Relaxed structures: amorphous Co61Fe20Nb13B6

A learned potential made each cell by melting and quenching, and DFT then relaxed it at 0 K.

A cell of the glass, with its volume free (6 B, 61 Co, 20 Fe and 13 Nb atoms), relaxed in r2SCAN:
100
Lattice="10.5325 0 0 0 10.5325 0 0 0 10.5325" pbc="T T T"
B 9.059 5.349 0.147
Co 7.336 6.544 0.201
Co 3.564 6.304 0.282
Fe 1.938 10.406 0.368
Nb 9.419 9.535 0.569
Co 1.433 8.056 0.709
Co 2.017 2.291 0.793
Co 7.588 4.11 0.753
Co 0.47 5.994 0.926
Co 5.333 7.906 0.876
Fe 4.138 1.273 1.144
Co 4.133 3.955 1.059
Nb 10.186 3.498 1.17
Co 8.358 1.647 1.298
Fe 3.69 9.307 1.736
Nb 6.521 10.389 1.709
Fe 0.171 0.919 1.855
Co 7.457 8.117 2.083
Co 2.026 4.586 2.176
Co 8.733 5.789 2.178
Co 9.829 7.74 2.243
Nb 6.02 5.683 2.276
Co 3.494 6.799 2.478
Co 0.962 9.34 2.485
Fe 5.756 2.749 2.585
Co 2.4 0.576 2.749
Co 7.947 3.569 2.943
Co 3.436 2.669 2.964
Co 8.998 10.112 3.022
Co 1.162 2.598 3.205
Fe 1.23 6.616 3.158
Co 5.257 8.33 3.289
Fe 9.531 1.985 3.602
Co 3.96 4.766 3.616
Co 7.284 1.333 3.74
Co 10.281 4.451 3.742
B 8.58 8.329 3.837
Nb 4.62 0.344 3.924
Co 2.703 8.662 3.875
B 8.133 5.17 4.073
Co 7.152 6.945 4.182
Co 0.651 0.337 4.442
Fe 9.664 6.522 4.541
Co 0.007 8.619 4.526
Co 6.896 9.536 4.52
Co 4.461 6.713 4.732
Co 1.952 4.193 4.827
Co 2.434 1.657 4.972
Co 4.389 2.78 5.148
Nb 6.164 4.468 5.068
Fe 8.533 3.316 5.368
B 2.396 10.013 5.434
Nb 8.909 0.397 5.626
Nb 1.859 6.964 5.712
Co 4.225 8.925 5.68
Co 6.248 1.516 5.765
B 0.096 5.022 5.762
Fe 0.401 2.698 5.855
Fe 8.498 8.345 5.983
Co 3.826 4.895 6.172
Fe 8.123 5.829 6.227
Fe 6.071 7.573 6.214
Co 3.966 0.557 6.484
Co 0.381 9.293 6.656
Co 1.471 0.757 6.957
Fe 6.799 9.995 6.97
Co 3.048 2.74 7.104
B 7.357 4.165 7.09
Fe 1.558 4.792 7.266
Co 9.538 3.991 7.38
Nb 10.071 6.773 7.423
Co 3.829 7.033 7.364
Fe 7.597 2.221 7.519
Co 5.935 5.633 7.511
Fe 2.612 9.126 7.481
Co 5.406 3.367 7.634
Co 9.796 1.327 7.703
Co 4.968 9.194 8.059
Co 5.335 1.129 8.217
Fe 7.53 7.463 8.209
Co 9.088 9.317 8.254
Fe 3.711 4.955 8.612
Nb 1.122 2.77 8.807
Co 3.045 0.617 8.89
Co 7.926 5.088 8.892
Nb 1.677 6.864 8.977
Co 0.792 9.381 9.085
Co 5.285 7.166 9.222
Co 10.45 4.96 9.314
Nb 7.702 0.535 9.415
Co 3.77 2.789 9.514
Co 8.932 2.921 9.554
Co 3.351 8.623 9.795
Fe 10.387 1.029 10.016
Co 5.652 4.947 9.994
Co 9.517 7.277 9.962
Co 7.116 8.784 10.07
Co 5.054 10.269 10.202
Nb 6.155 2.425 10.321
Co 2.069 4.52 10.327

A cell of the glass, with its volume free (6 B, 61 Co, 20 Fe and 13 Nb atoms), relaxed in r2SCAN:
100
Lattice="10.5505 0 0 0 10.5505 0 0 0 10.5505" pbc="T T T"
Co 8.35 3.802 0.232
Co 4.814 5.602 0.3
Fe 10.535 8.044 0.328
Co 9.66 1.904 0.424
Co 10.065 5.735 0.443
Nb 7.351 6.136 0.387
Fe 0.615 0.007 0.528
Co 1.427 4.177 0.524
Nb 2.414 6.319 0.76
Co 2.35 8.914 0.979
Co 8.812 9.795 1.007
Co 6.191 3.569 1.102
B 10.144 3.833 1.232
Co 5.058 1.436 1.39
Co 2.769 0.767 1.496
Co 4.605 9.706 1.499
Co 7.462 1.089 1.66
Co 6.723 8.721 1.808
Co 8.829 7.597 1.876
Nb 3.399 3.413 2.046
B 0.174 6.827 2.016
Co 0.818 2.419 2.21
Fe 4.527 7.345 2.338
Co 9.756 0.621 2.608
Fe 5.585 5.141 2.559
Co 8.916 5.297 2.587
Co 0.287 9.054 2.582
Fe 8.805 2.952 2.698
Fe 0.797 4.918 2.73
Co 1.913 7.387 2.999
Fe 6.106 2.51 3.163
Co 3.145 9.401 3.237
Co 7.125 6.805 3.332
Co 5.822 0.105 3.46
Co 3.3 5.514 3.464
Co 1.583 0.573 3.59
Co 3.843 1.461 3.849
Fe 10.194 7.084 4.03
Nb 8.174 9.051 4.027
Co 7.241 4.294 4.074
Fe 7.981 0.99 4.167
Fe 5.509 8.47 4.248
Fe 4.688 3.855 4.489
Fe 10.271 1.964 4.569
Nb 2.012 3.355 4.559
Co 10.056 4.446 4.753
Co 5.418 6.044 4.815
Co 10.245 10.156 4.802
Co 1.513 6.008 4.928
Co 3.416 7.473 4.955
Co 1.54 8.815 5.026
Fe 8.309 6.056 5.285
Co 4.016 10.05 5.322
Co 8.335 2.983 5.595
B 3.438 5.127 5.683
Nb 5.974 1.885 5.771
Co 6.492 10.028 5.927
B 10.314 6.14 6.128
Co 6.873 7.618 6.078
Co 9.579 8.108 6.055
Nb 1.73 0.883 6.17
Co 3.693 2.959 6.365
Nb 8.865 0.555 6.69
Co 10.419 2.685 6.818
Nb 6.511 4.602 6.774
Co 4.55 6.829 6.835
Co 1.443 7.208 6.985
Nb 1.365 4.583 7.051
Co 9.146 4.709 7.14
Co 2.997 8.954 7.206
Co 0.519 9.51 7.17
Fe 4.113 0.504 7.475
Co 8.134 8.889 7.679
Nb 5.529 8.764 7.997
Fe 6.489 0.582 8.117
Co 5.214 2.576 8.17
Co 8.071 2.683 8.249
Nb 3.99 4.899 8.225
Fe 2.516 2.34 8.263
Co 6.855 6.582 8.412
Nb 9.616 6.755 8.46
Fe 0.016 1.345 8.7
Co 1.979 0.052 8.924
B 8.095 4.836 8.899
Co 3.608 7.154 9.073
Fe 1.593 8.299 9.147
Co 1.298 5.919 9.208
Co 10.002 9.484 9.151
Fe 10.268 3.853 9.255
B 2.058 4.042 9.265
Co 6.225 4.254 9.4
Fe 8.386 0.507 9.587
Co 3.807 9.43 9.722
Co 4.179 1.084 9.805
Co 7.776 8.432 9.933
Co 6.535 1.971 10.047
Co 3.841 3.394 10.217
Co 1.719 2.033 10.416
Co 6.261 10.174 10.416
Co 5.348 7.844 10.538

A cell of the glass, with its volume free (6 B, 61 Co, 20 Fe and 13 Nb atoms), relaxed in r2SCAN:
100
Lattice="10.5343 0 0 0 10.5343 0 0 0 10.5343" pbc="T T T"
Co 4.45 3.317 0.264
Co 9.063 3.613 0.311
Co 9.817 10.272 0.252
Nb 5.225 0.856 0.533
Co 7.428 9.613 0.519
Nb 1.121 8.36 0.601
Co 9.048 7.819 0.707
Fe 0.543 2.201 0.761
Co 0.356 5.875 0.838
Fe 6.613 7.162 0.934
Co 3.891 7.609 0.906
Co 6.956 2.967 1.203
Co 2.331 3.955 1.367
Co 4.63 5.307 1.357
Co 8.624 5.692 1.557
Fe 1.04 0.183 1.827
Co 3.09 1.629 1.821
Fe 3.272 9.613 1.777
Co 5.671 9.047 1.973
Nb 9.231 1.61 2.268
B 8.495 3.822 2.328
Fe 0.126 4.195 2.382
Co 6.951 0.769 2.469
Fe 6.66 5.043 2.511
Co 9.335 9.46 2.513
Nb 2.385 6.328 2.619
Nb 5.13 2.883 2.86
Fe 10.25 7.029 2.969
Co 5.226 7.006 3.058
Co 4.764 0.247 3.208
Co 1.346 2.29 3.206
Co 7.767 7.41 3.283
Co 1.137 8.88 3.332
B 4.674 5.087 3.52
Fe 2.956 3.924 3.645
Co 2.444 0.186 3.824
Co 8.955 5.129 3.838
Co 3.516 8.472 3.904
Co 7.569 3.108 3.978
Fe 6.843 9.447 4.058
Co 0.151 0.396 4.221
Co 9.938 2.837 4.461
Co 8.443 0.692 4.617
Co 3.751 1.806 4.75
Fe 6.215 1.387 4.834
Co 1.527 7.247 4.895
Fe 9.392 8.937 4.872
Nb 6.562 5.503 5.022
Co 3.708 6.058 4.975
Nb 1.094 4.719 5.08
Co 5.471 7.924 5.227
Co 9.698 6.675 5.379
Fe 4.468 10.103 5.508
Fe 1.564 2.057 5.593
B 8.496 2.413 5.778
Nb 4.292 3.758 6.122
Co 8.835 4.444 6.055
Nb 1.683 9.796 6.104
Co 7.496 7.614 6.183
Co 6.762 3.349 6.431
Co 3.312 8.004 6.429
Co 7.168 9.931 6.49
Fe 9.9 0.483 6.622
B 3.288 1.34 6.709
Co 5.438 1.297 6.922
Co 10.355 2.799 6.988
Fe 4.941 6.356 7.107
Co 0.872 7.504 7.05
Co 9.477 8.661 7.243
Fe 2.554 5.815 7.338
Co 0.271 5.139 7.351
Co 7.934 1.536 7.491
Co 8.897 6.337 7.549
Co 2.23 3.413 7.594
Co 5.37 8.605 7.559
Co 3.726 10.161 7.827
Co 6.832 5.284 7.863
Co 1.647 1.16 8.022
Co 8.654 3.759 8.444
Co 4.045 1.889 8.61
Co 4.269 4.47 8.642
Co 0.729 9.569 8.734
Co 8.583 10.178 8.717
Co 6.234 0.083 8.769
Co 2.851 8.059 8.781
Nb 7.338 7.918 8.933
Nb 6.285 2.87 8.998
Fe 9.993 1.62 9.072
Co 0.37 6.957 9.19
Nb 0.654 4.066 9.514
Co 5.067 6.653 9.453
B 9.665 8.608 9.479
Fe 8.843 5.807 9.785
Co 5.026 9.013 10.017
Fe 2.905 10.303 10.015
B 1.018 0.564 10.077
Co 2.436 2.255 10.084
Nb 2.671 5.831 10.156
Fe 7.905 1.326 10.311
Co 6.584 5.026 10.362

A cell of the glass, with its volume free (6 B, 61 Co, 20 Fe and 13 Nb atoms), relaxed in r2SCAN:
100
Lattice="10.5444 0 0 0 10.5444 0 0 0 10.5444" pbc="T T T"
Co 2.216 3.896 0.01
Co 10.261 3.904 0.029
Fe 3.031 6.215 0.01
Co 0.277 0.128 0.097
Nb 3.873 9.03 0.105
Fe 7.669 3.767 0.179
Co 7.019 6.639 0.163
Fe 1.265 8.689 0.261
Co 2.697 1.169 0.381
Co 9.082 1.721 0.708
Nb 4.601 2.816 0.687
B 8.962 10.245 1.088
Co 5.061 0.333 1.152
Fe 8.954 5.722 1.298
Co 0.856 2.195 1.371
Nb 6.787 9.223 1.519
Co 6.198 4.793 1.622
Fe 5.019 7.026 1.572
Fe 2.468 7.566 1.934
Fe 6.849 2.162 1.974
Co 3.745 4.999 1.993
Co 2.167 10.178 2.083
Nb 1.16 5.042 2.21
Co 0.243 7.399 2.318
Fe 10.524 0.258 2.496
Co 9.054 8.772 2.545
Co 2.578 2.977 2.649
Co 7.229 6.938 2.697
Co 4.139 9.092 2.726
Nb 9.553 3.19 2.769
Co 3.876 1.172 2.878
Co 8.265 0.526 2.966
Co 7.471 4.494 3.36
Co 9.302 5.948 3.498
Fe 5.954 0.33 3.616
Fe 5.063 3.216 3.565
Co 5.413 5.628 3.674
Fe 3.309 6.832 3.93
Co 5.486 8.025 4.179
B 9.399 9.967 4.21
Co 1.497 0.729 4.272
Co 7.459 2.356 4.281
Fe 1.5 8.686 4.317
Co 7.542 8.948 4.358
Co 3.12 4.55 4.466
Co 0.959 3.172 4.55
Co 9.689 7.913 4.754
Fe 3.664 10.327 4.776
Co 9.782 1.642 4.949
Co 3.237 2.22 5.016
Nb 0.662 5.684 5.023
Co 8.95 4.188 5.201
Nb 7.455 6.492 5.427
Fe 7.92 0.323 5.565
Fe 6.412 4.071 5.63
Co 5.701 1.682 5.681
Co 4.727 6.033 5.76
Co 3.745 8.265 5.918
Fe 5.767 9.858 5.949
Co 10.49 10.003 5.855
Co 2.532 6.286 6.387
Co 4.342 3.621 6.523
Co 7.903 2.401 6.633
Co 2.11 3.952 6.608
Co 0.658 7.823 6.648
Co 2.177 9.764 6.644
Co 9.475 6.195 6.841
Nb 1.351 1.516 6.902
Co 6.007 7.844 6.968
Fe 4.023 1.003 7.087
Nb 10.183 3.643 7.265
Nb 8.604 8.837 7.258
Co 9.473 0.893 7.511
Co 7.849 4.58 7.491
B 4.205 7.036 7.53
Fe 5.728 5.521 7.693
Co 6.72 0.456 7.88
Co 4.452 9.318 8.02
Co 0.983 5.611 8.276
Nb 5.971 2.96 8.43
Co 3.467 5.096 8.352
Co 7.589 6.923 8.401
B 10.217 7.288 8.447
Co 0.254 9.609 8.415
Nb 2.285 7.834 8.542
B 1.636 3.687 8.562
Co 3.242 2.521 8.775
Co 2.372 0.041 8.958
Co 8.626 2.441 9.007
B 6.981 5.115 9.3
Co 9.127 5.479 9.334
Co 6.613 9.065 9.339
Fe 4.736 0.686 9.399
Co 0.631 2.035 9.389
Co 5.045 7.262 9.354
Co 8.598 10.496 9.548
Co 5.113 4.955 10.123
Co 6.824 1.262 10.306
Nb 9.131 8.181 10.37
Fe 0.569 6.377 10.477
